Relaxed point defects in CaNd2Os3Si9 (Fmm2)

Each is one defect in a periodic cell, named by the atoms that it adds and removes. Nearby atoms may have rearranged, and its site needn't be the most stable one. Unless it was free, the lattice is the bulk crystal's, which may come from another functional.

One Ca vacancy (Ca3Nd8Os12Si36), relaxed in r2SCAN:
59
Lattice="0 0 9.9468 -8.9704 0 -4.9734 0 -11.9583 0" pbc="T T T"
Si -7.472 -10.472 -2.394
Si -4.491 -10.457 -2.42
Si -7.475 -7.474 -2.404
Si -4.489 -7.48 -2.429
Si -7.475 -4.485 -2.404
Si -4.489 -4.478 -2.429
Si -7.472 -1.487 -2.394
Si -4.491 -1.502 -2.42
Si -6.016 -8.979 -0.843
Si -2.957 -5.979 -0.846
Si -6.016 -2.979 -0.843
Si -2.858 0 -0.822
Nd -2.981 -8.973 -0.057
Nd -5.974 -5.979 -0.067
Nd -2.981 -2.985 -0.057
Nd -5.96 0 -0.051
Os -5.986 -8.976 1.498
Os 0 -8.98 1.533
Os -2.985 -5.979 1.496
Os -5.986 -2.983 1.498
Os 0 -2.978 1.533
Os -2.99 0 1.508
Si -4.482 -7.48 2.545
Si -4.482 -4.478 2.545
Si -7.473 -10.474 2.604
Si -4.479 -10.457 2.554
Si -1.498 -10.472 2.579
Si -7.455 -7.457 2.571
Si -1.496 -7.474 2.57
Si -7.455 -4.501 2.571
Si -1.496 -4.485 2.57
Si -7.473 -1.484 2.604
Si -4.479 -1.502 2.554
Si -1.498 -1.487 2.579
Si -2.954 -8.979 4.13
Si -6.013 -5.979 4.128
Si 0 -5.979 4.143
Si -2.954 -2.979 4.13
Si -6.113 0 4.151
Si 0 0 4.172
Nd -5.99 -8.973 4.916
Nd -2.997 -5.979 4.906
Nd -5.99 -2.985 4.916
Nd -3.011 0 4.922
Ca 0 -8.967 4.999
Ca 0 -2.992 4.999
Os -2.985 -8.976 6.471
Os -5.985 -5.979 6.469
Os 0 -5.979 6.489
Os -2.985 -2.983 6.471
Os -5.98 0 6.481
Os 0 0 6.502
Si -1.515 -7.457 7.544
Si -1.515 -4.501 7.544
Si -1.497 -10.474 7.578
Si -1.497 -1.484 7.578
Si 0 -9.058 9.145
Si 0 -2.9 9.145
Ca 0 -5.979 9.941
